Relaxed surfaces of RbCrV2O7 (P2/c)

Miller indices refer to the conventional cell with roughly a = 8.7 Å, b = 5.0 Å, c = 7.0 Å, beta = 101.2°. A slab's termination, or an adsorbate's site, needn't be the most stable one. Unless it was free, the lattice is the bulk crystal's, which may come from another functional.

A (001) slab (8 Cr, 56 O, 8 Rb and 16 V atoms, net moment 24 μB), relaxed in r2SCAN+rVV10:
88
Lattice="8.2634 0 0 0 9.6958 0 0 0 29.3273" pbc="T T F"
O 3.167 0.557 7.602
Rb 0.016 7.56 7.86
O 4.258 6.131 8.021
O 1.666 5.504 8.675
O 5.458 8.86 8.837
O 3.287 3.323 8.94
V 3.214 5.068 8.874
V 3.751 9.507 8.892
O 5.869 4.001 9.022
O 2.914 8.115 9.337
Cr 4.726 7.18 9.629
O 6.43 1.5 9.711
Cr 4.858 2.598 9.661
O 6.489 6.47 9.789
O 3.902 0.89 10.331
O 7.862 9.096 10.3
V 6.466 4.854 10.422
V 6.365 9.664 10.432
O 3.867 5.648 10.491
O 7.996 4.411 10.602
Rb 1.063 2.023 10.755
O 5.114 3.463 11.334
Rb 1.012 6.802 11.309
O 5.046 8.318 11.29
V 3.857 0.022 12.192
O 6.212 0.77 12.179
O 2.417 4.177 12.191
O 2.375 9.127 12.161
V 3.866 4.858 12.259
O 6.123 5.617 12.264
O 3.717 1.583 12.846
O 3.656 6.404 12.945
Cr 5.453 2.417 12.988
Cr 5.398 7.273 12.999
O 7.137 8.116 13.048
O 7.168 3.289 13.119
O 0.248 0.567 13.7
O 4.64 8.94 13.743
O 4.652 4.038 13.802
V 7.005 4.855 13.777
O 0.214 5.484 13.765
V 7.033 9.667 13.752
O 5.81 1.39 14.645
Rb 1.611 2.909 14.592
O 5.757 6.238 14.683
Rb 1.693 7.757 14.735
O 6.915 8.886 15.525
V 4.562 0.007 15.55
O 3.09 0.636 15.562
O 6.927 4.092 15.584
V 4.534 4.819 15.575
O 3.055 5.414 15.627
O 4.399 8.137 16.208
Cr 6.169 2.425 16.328
O 4.43 3.268 16.279
Cr 6.114 7.265 16.339
O 7.911 1.556 16.382
O 7.85 6.431 16.482
V 7.701 0.01 17.068
O 5.444 0.769 17.063
V 7.71 4.87 17.136
O 5.355 5.618 17.148
O 0.887 9.025 17.136
O 0.929 4.279 17.166
Rb 2.291 1.954 18.018
O 6.521 3.47 18.038
O 6.453 8.311 17.993
Rb 2.24 6.871 18.573
O 3.571 9.259 18.725
O 7.7 0.8 18.837
V 5.101 0.006 18.905
V 5.202 4.816 18.895
O 3.705 4.248 19.028
O 7.665 5.737 18.997
O 5.078 1.622 19.538
O 5.137 6.348 19.617
Cr 6.841 2.332 19.698
Cr 6.709 7.446 19.666
O 0.39 3.267 19.99
O 5.698 8.849 20.305
V 7.816 4.66 20.435
O 0.017 8.171 20.387
V 0.089 0.22 20.453
O 6.109 4.012 20.49
O 1.637 0.656 20.652
O 7.309 1.283 21.306
Rb 3.288 2.712 21.468
O 0.136 5.405 21.726

A (001) slab (12 Cr, 84 O, 12 Rb and 24 V atoms, net moment 36 μB), relaxed in r2SCAN+rVV10 with the first 60 atoms held:
132
Lattice="8.2634 0 0 0 9.6958 0 0 0 36.041" pbc="T T F"
O 4.675 4.072 13.742
O 4.675 8.92 13.742
O 0.245 0.601 13.801
V 7.031 4.83 13.81
O 0.245 5.449 13.801
V 7.031 9.678 13.81
O 5.783 1.392 14.664
Rb 1.652 2.945 14.664
O 5.783 6.24 14.664
Rb 1.652 7.793 14.664
O 3.059 0.601 15.526
V 4.536 4.83 15.518
O 3.059 5.449 15.526
V 4.536 9.678 15.518
O 6.892 4.072 15.585
O 6.892 8.92 15.585
O 4.382 3.278 16.21
O 4.382 8.126 16.21
Cr 6.114 2.424 16.342
Cr 6.114 7.272 16.342
O 7.846 1.57 16.474
O 7.846 6.417 16.474
O 5.336 0.775 17.099
O 5.336 5.623 17.099
V 7.692 0.018 17.166
O 0.905 4.247 17.158
V 7.692 4.866 17.166
O 0.905 9.095 17.158
Rb 2.313 1.903 18.02
O 6.444 3.455 18.02
Rb 2.313 6.751 18.02
O 6.444 8.303 18.02
V 5.196 0.018 18.875
O 7.553 0.775 18.942
O 3.72 4.247 18.883
V 5.196 4.866 18.875
O 7.553 5.623 18.942
O 3.72 9.095 18.883
O 5.043 1.57 19.567
O 5.043 6.417 19.567
Cr 6.775 2.424 19.699
Cr 6.775 7.272 19.699
O 0.243 3.278 19.831
O 0.243 8.126 19.831
O 1.566 0.601 20.515
O 5.996 4.072 20.456
V 0.089 4.83 20.523
O 1.566 5.449 20.515
O 5.996 8.92 20.456
V 0.089 9.678 20.523
O 7.105 1.392 21.377
Rb 2.973 2.945 21.377
O 7.105 6.24 21.377
Rb 2.973 7.793 21.377
O 4.38 0.601 22.24
V 5.857 4.83 22.231
O 4.38 5.449 22.24
V 5.857 9.678 22.231
O 8.213 4.072 22.299
O 8.213 8.92 22.299
O 3.236 0.567 7.589
Rb 0.059 7.582 7.861
O 4.315 6.139 7.999
O 1.716 5.512 8.639
V 3.262 5.072 8.84
O 5.513 8.87 8.839
O 3.332 3.328 8.921
V 3.805 9.513 8.884
O 5.909 4.004 9.019
O 2.965 8.119 9.319
Cr 4.9 2.601 9.65
Cr 4.777 7.184 9.612
O 6.473 1.506 9.73
O 6.537 6.469 9.781
O 3.939 0.89 10.33
O 7.905 9.1 10.328
V 6.513 4.855 10.422
O 3.906 5.652 10.459
V 6.407 9.669 10.451
O 8.042 4.405 10.589
Rb 1.098 2.021 10.802
O 5.143 3.464 11.322
Rb 1.036 6.788 11.3
O 5.092 8.32 11.283
V 3.89 0.019 12.178
O 6.235 0.766 12.202
O 2.431 4.197 12.173
V 3.884 4.873 12.216
O 2.408 9.121 12.152
O 6.188 5.618 12.258
O 3.737 1.576 12.84
O 3.693 6.422 12.903
Cr 5.469 2.421 12.98
Cr 5.448 7.264 12.986
O 7.186 3.274 13.122
O 7.176 8.131 13.098
O 5.712 3.283 22.943
O 5.702 8.122 22.919
O 0.932 1.574 23.138
Cr 7.441 2.416 23.055
Cr 7.419 7.268 23.061
O 0.888 6.424 23.201
V 0.741 0.025 23.824
O 6.7 0.77 23.783
O 6.654 5.614 23.839
O 2.217 4.273 23.889
V 0.735 4.867 23.863
O 2.194 9.045 23.868
Rb 3.59 1.94 24.741
O 7.745 8.312 24.719
O 7.797 3.472 24.758
Rb 3.527 6.869 25.239
O 4.847 9.253 25.452
V 6.376 0.007 25.619
O 0.719 0.804 25.582
V 6.481 4.821 25.59
O 4.983 4.252 25.713
O 0.686 5.738 25.711
O 6.351 1.621 26.26
O 6.415 6.354 26.311
Cr 8.111 2.336 26.429
Cr 7.988 7.448 26.391
O 1.66 3.271 26.722
O 6.979 8.852 27.022
O 1.293 8.176 27.12
V 1.363 0.224 27.201
O 7.375 4.022 27.202
V 0.82 4.666 27.157
O 2.909 0.664 27.402
O 0.31 1.291 28.042
Rb 4.566 2.734 28.18
O 1.389 5.415 28.451
